Relaxed structures: Fm-3m SrO(100) on I4/mmm Ba4Sb2O(001)

10 cells of SrO(100) on 5 of Ba4Sb2O(001), with [021] along [2-10]; the film is strained by +2.0% and +2.0% in the plane and −0.8% along its normal. The learned potential PET-MAD placed the film on the substrate, for up to three pairs of terminations. DFT then relaxed up to 6 Å on each side of the interface, with the rest of the substrate held and the rest of the film rigid, and the same atoms of each slab alone.

The interface (60 Ba, 85 O, 30 Sb and 70 Sr atoms), relaxed in r2SCAN+rVV10:
245
Lattice="5.2513 10.5025 0 -10.5025 5.2513 0 0 0 56" pbc="T T F"
Ba 0 0.003 6.659
Ba -5.252 5.254 6.659
Ba 0 5.254 6.659
Ba -5.252 10.506 6.659
Ba 0 10.506 6.659
Sb -2.625 2.626 7.226
Sb -7.876 7.878 7.226
Sb -2.625 7.878 7.226
Sb 2.627 7.878 7.226
Sb -2.625 13.129 7.226
O -10.497 5.254 9.294
O -5.246 5.254 9.294
O 0.006 5.254 9.294
O -5.246 10.505 9.294
O 0.005 10.505 9.294
Ba -5.249 2.629 9.646
Ba 0.003 2.629 9.646
Ba -7.879 5.251 9.643
Ba -2.628 5.251 9.643
Ba 2.623 5.251 9.643
Ba -5.249 7.88 9.646
Ba 0.003 7.88 9.646
Ba -2.628 10.502 9.643
Ba 2.623 10.502 9.643
Ba -5.249 13.131 9.646
Sb -2.626 2.626 12.28
Sb -7.877 7.877 12.28
Sb -2.626 7.877 12.28
Sb 2.626 7.877 12.28
Sb -2.626 13.128 12.28
Ba 0 0 12.88
Ba -5.251 5.251 12.88
Ba 0 5.251 12.88
Ba -5.251 10.502 12.88
Ba 0 10.502 12.88
Ba -2.626 2.626 15.779
Ba -7.877 7.877 15.779
Ba -2.626 7.877 15.779
Ba 2.626 7.877 15.779
Ba -2.626 13.128 15.779
Sb 0 0 16.379
Sb -5.251 5.251 16.379
Sb 0 5.251 16.379
Sb -5.251 10.502 16.379
Sb 0 10.502 16.379
Ba -5.251 2.626 18.887
O -2.626 2.626 18.887
Ba 0 2.626 18.887
Ba -7.877 5.251 18.887
Ba -2.626 5.251 18.887
Ba 2.626 5.251 18.887
O -7.877 7.877 18.887
Ba -5.251 7.877 18.887
O -2.626 7.877 18.887
Ba 0 7.877 18.887
O 2.626 7.877 18.887
Ba -2.626 10.502 18.887
Ba 2.626 10.502 18.887
Ba -5.251 13.128 18.887
O -2.626 13.128 18.887
Sb 0 0 21.395
Sb -5.251 5.251 21.395
Sb 0 5.251 21.395
Sb -5.251 10.502 21.395
Sb 0 10.502 21.395
Ba -2.626 2.626 21.995
Ba -7.877 7.877 21.995
Ba -2.626 7.877 21.995
Ba 2.626 7.877 21.995
Ba -2.626 13.128 21.995
Ba 0 0 24.895
Ba -5.251 5.251 24.895
Ba 0 5.251 24.895
Ba -5.251 10.502 24.895
Ba 0 10.502 24.895
Sb -2.626 2.626 25.494
Sb -7.877 7.877 25.494
Sb -2.626 7.877 25.494
Sb 2.626 7.877 25.494
Sb -2.626 13.128 25.494
O -0.004 0.002 27.742
O 0.006 5.255 27.742
O -5.246 10.499 27.728
O -5.254 5.247 27.756
Ba -0.02 2.645 27.892
Ba -7.896 5.231 27.893
Ba -5.23 7.858 27.892
Ba -7.855 10.523 27.891
Ba -5.229 2.685 28.024
Ba -0.023 7.814 28.018
Ba -2.687 10.525 28.023
Ba 2.688 10.479 28.019
Ba -2.625 5.25 28.079
Ba -5.25 13.127 28.076
O 0.001 10.5 28.354
Sb -7.877 7.877 30.379
Sb -2.55 2.638 30.6
Sb 2.64 7.801 30.599
Sb -2.7 7.862 30.601
Sb -2.638 13.201 30.601
Ba 0.004 10.496 30.811
Ba 0.272 5.101 31.239
Ba -5.519 5.401 31.235
Ba -10.352 5.519 31.24
Ba -5.404 10.229 31.25
O 0.906 4.783 33.773
O -6.165 5.726 33.776
O -10.032 6.163 33.775
Sr -7.881 7.876 33.786
O -5.725 9.592 33.776
Sr -1.245 3.112 33.96
Sr 3.102 6.496 33.961
Sr -4.018 7.397 33.963
Sr -3.11 14.519 33.962
Sr -4.66 3.52 34.096
Sr -0.602 6.993 34.092
Sr 3.511 9.912 34.094
Sr -3.516 11.104 34.095
O -2.631 5.254 34.196
O -5.255 13.132 34.195
O 1.48 8.443 34.311
O -2.068 9.023 34.312
Sr -0.004 10.508 34.335
O 2.061 11.991 34.312
O -1.488 12.571 34.314
O -7.881 7.88 36.399
O -1.014 3.126 36.542
O -8.376 4.246 36.542
Sr 1.021 4.713 36.482
Sr -6.28 5.798 36.485
Sr -9.964 6.28 36.484
O 3.117 6.266 36.541
O -4.245 7.385 36.542
Sr -5.798 9.482 36.483
O -4.724 3.703 36.601
Sr -2.629 5.255 36.597
O -0.535 6.808 36.6
O 3.695 9.976 36.6
O -3.702 11.038 36.6
Sr -5.256 13.132 36.597
Sr -3.111 1.571 36.683
Sr 1.562 8.363 36.682
Sr -2.148 8.94 36.682
O -0.004 10.507 36.71
Sr -1.571 12.651 36.684
O 0.521 1.054 39.147
O -3.155 1.58 39.147
Sr -1.055 3.155 39.147
Sr -4.73 3.68 39.147
Sr -8.406 4.205 39.147
O 1.046 4.73 39.147
O -2.63 5.255 39.147
O -6.306 5.781 39.147
Sr 3.147 6.306 39.147
Sr -0.529 6.831 39.147
Sr -4.205 7.356 39.147
Sr -7.881 7.881 39.147
O 1.571 8.406 39.147
O -2.105 8.931 39.147
O -5.781 9.457 39.147
Sr 3.672 9.982 39.147
Sr -0.004 10.507 39.147
Sr -3.68 11.032 39.147
O -1.58 12.607 39.147
O -5.256 13.132 39.147
Sr 0.521 1.054 41.701
Sr -3.155 1.58 41.701
O -1.055 3.155 41.701
O -4.73 3.68 41.701
O -8.406 4.205 41.701
Sr 1.046 4.73 41.701
Sr -2.63 5.255 41.701
Sr -6.306 5.781 41.701
O 3.147 6.306 41.701
O -0.529 6.831 41.701
O -4.205 7.356 41.701
O -7.881 7.881 41.701
Sr 1.571 8.406 41.701
Sr -2.105 8.931 41.701
Sr -5.781 9.457 41.701
O 3.672 9.982 41.701
O -0.004 10.507 41.701
O -3.68 11.032 41.701
Sr -1.58 12.607 41.701
Sr -5.256 13.132 41.701
O 0.521 1.054 44.255
O -3.155 1.58 44.255
Sr -1.055 3.155 44.255
Sr -4.73 3.68 44.255
Sr -8.406 4.205 44.255
O 1.046 4.73 44.255
O -2.63 5.255 44.255
O -6.306 5.781 44.255
Sr 3.147 6.306 44.255
Sr -0.529 6.831 44.255
Sr -4.205 7.356 44.255
Sr -7.881 7.881 44.255
O 1.571 8.406 44.255
O -2.105 8.931 44.255
O -5.781 9.457 44.255
Sr 3.672 9.982 44.255
Sr -0.004 10.507 44.255
Sr -3.68 11.032 44.255
O -1.58 12.607 44.255
O -5.256 13.132 44.255
Sr 0.522 1.057 46.811
Sr -3.154 1.582 46.811
O -1.057 3.155 46.814
O -4.733 3.68 46.814
O -8.409 4.205 46.814
Sr 1.047 4.733 46.811
Sr -2.628 5.258 46.811
Sr -6.304 5.783 46.811
O 3.144 6.306 46.814
O -0.532 6.831 46.814
O -4.208 7.356 46.814
O -7.884 7.881 46.814
Sr 1.573 8.409 46.811
Sr -2.103 8.934 46.811
Sr -5.779 9.459 46.811
O 3.669 9.982 46.814
O -0.007 10.507 46.814
O -3.683 11.032 46.814
Sr -1.578 12.61 46.811
Sr -5.254 13.135 46.811
O 0.52 1.048 49.268
Sr -1.056 3.155 49.329
Sr -4.732 3.681 49.329
Sr -8.408 4.206 49.329
O 1.045 4.724 49.268
O -2.631 5.25 49.268
O -6.307 5.775 49.268
Sr 3.145 6.306 49.329
Sr -0.531 6.831 49.329
Sr -4.207 7.356 49.329
Sr -7.882 7.882 49.329
O 1.57 8.4 49.268
O -2.106 8.925 49.268
O -5.781 9.45 49.268
Sr 3.67 9.982 49.329
Sr -0.006 10.507 49.329
Sr -3.681 11.032 49.329
O 2.095 12.076 49.268
O -1.58 12.601 49.268
O -5.256 13.126 49.268

The strained slab of Fm-3m SrO(100) alone (70 O and 70 Sr atoms), relaxed in r2SCAN+rVV10:
140
Lattice="5.2513 10.5025 0 -10.5025 5.2513 0 0 0 28.8" pbc="T T F"
O 0.524 1.052 6.837
O -3.152 1.577 6.837
Sr -1.052 3.156 6.784
Sr -4.728 3.681 6.784
Sr -8.404 4.206 6.784
O 1.049 4.728 6.837
O -2.627 5.253 6.837
O -6.303 5.778 6.837
Sr 3.149 6.306 6.784
Sr -0.527 6.832 6.784
Sr -4.203 7.357 6.784
Sr -7.879 7.882 6.784
O 1.574 8.404 6.837
O -2.102 8.929 6.837
O -5.778 9.454 6.837
Sr 3.674 9.982 6.784
Sr -0.002 10.507 6.784
Sr -3.678 11.033 6.784
O -1.577 12.605 6.837
O -5.252 13.13 6.837
Sr 0.523 1.055 9.3
Sr -3.153 1.58 9.3
O -1.052 3.155 9.275
O -4.728 3.68 9.275
O -8.403 4.205 9.275
Sr 1.048 4.731 9.3
Sr -2.627 5.256 9.3
Sr -6.303 5.781 9.3
O 3.149 6.306 9.275
O -0.527 6.831 9.275
O -4.202 7.356 9.275
O -7.878 7.881 9.275
Sr 1.574 8.407 9.3
Sr -2.102 8.932 9.3
Sr -5.778 9.457 9.3
O 3.675 9.982 9.275
O -0.001 10.507 9.275
O -3.677 11.032 9.275
Sr -1.577 12.608 9.3
Sr -5.253 13.133 9.3
O 0.524 1.055 11.846
O -3.152 1.58 11.846
Sr -1.051 3.155 11.846
Sr -4.727 3.68 11.846
Sr -8.403 4.206 11.846
O 1.049 4.731 11.846
O -2.627 5.256 11.846
O -6.302 5.781 11.846
Sr 3.15 6.306 11.846
Sr -0.526 6.831 11.846
Sr -4.202 7.356 11.846
Sr -7.878 7.881 11.846
O 1.575 8.407 11.846
O -2.101 8.932 11.846
O -5.777 9.457 11.846
Sr 3.675 9.982 11.846
Sr -0.001 10.507 11.846
Sr -3.677 11.032 11.846
O -1.576 12.608 11.846
O -5.252 13.133 11.846
Sr 0.524 1.055 14.4
Sr -3.152 1.58 14.4
O -1.051 3.155 14.4
O -4.727 3.68 14.4
O -8.403 4.206 14.4
Sr 1.049 4.731 14.4
Sr -2.627 5.256 14.4
Sr -6.302 5.781 14.4
O 3.15 6.306 14.4
O -0.526 6.831 14.4
O -4.202 7.356 14.4
O -7.878 7.881 14.4
Sr 1.575 8.407 14.4
Sr -2.101 8.932 14.4
Sr -5.777 9.457 14.4
O 3.675 9.982 14.4
O -0.001 10.507 14.4
O -3.677 11.032 14.4
Sr -1.576 12.608 14.4
Sr -5.252 13.133 14.4
O 0.524 1.055 16.955
O -3.152 1.58 16.955
Sr -1.051 3.155 16.955
Sr -4.727 3.68 16.955
Sr -8.403 4.206 16.955
O 1.049 4.731 16.955
O -2.627 5.256 16.955
O -6.302 5.781 16.955
Sr 3.15 6.306 16.955
Sr -0.526 6.831 16.955
Sr -4.202 7.356 16.955
Sr -7.878 7.881 16.955
O 1.575 8.407 16.955
O -2.101 8.932 16.955
O -5.777 9.457 16.955
Sr 3.675 9.982 16.955
Sr -0.001 10.507 16.955
Sr -3.677 11.032 16.955
O -1.576 12.608 16.955
O -5.252 13.133 16.955
Sr 0.526 1.058 19.511
Sr -3.15 1.583 19.511
O -1.054 3.155 19.513
O -4.73 3.681 19.513
O -8.406 4.206 19.513
Sr 1.051 4.733 19.511
Sr -2.625 5.258 19.511
Sr -6.301 5.784 19.511
O 3.147 6.306 19.513
O -0.529 6.831 19.513
O -4.205 7.356 19.513
O -7.881 7.882 19.513
Sr 1.576 8.409 19.511
Sr -2.1 8.934 19.511
Sr -5.776 9.46 19.511
O 3.672 9.982 19.513
O -0.004 10.507 19.513
O -3.68 11.032 19.513
Sr -1.575 12.61 19.511
Sr -5.251 13.135 19.511
O 0.523 1.049 21.968
Sr -1.052 3.156 22.029
Sr -4.728 3.681 22.029
Sr -8.404 4.206 22.029
O 1.048 4.725 21.968
O -2.627 5.25 21.968
O -6.303 5.775 21.968
Sr 3.149 6.306 22.029
Sr -0.527 6.832 22.029
Sr -4.203 7.357 22.029
Sr -7.879 7.882 22.029
O 1.574 8.401 21.968
O -2.102 8.926 21.968
O -5.778 9.451 21.968
Sr 3.674 9.982 22.029
Sr -0.002 10.508 22.029
Sr -3.678 11.033 22.029
O 2.099 12.076 21.968
O -1.577 12.602 21.968
O -5.253 13.127 21.968
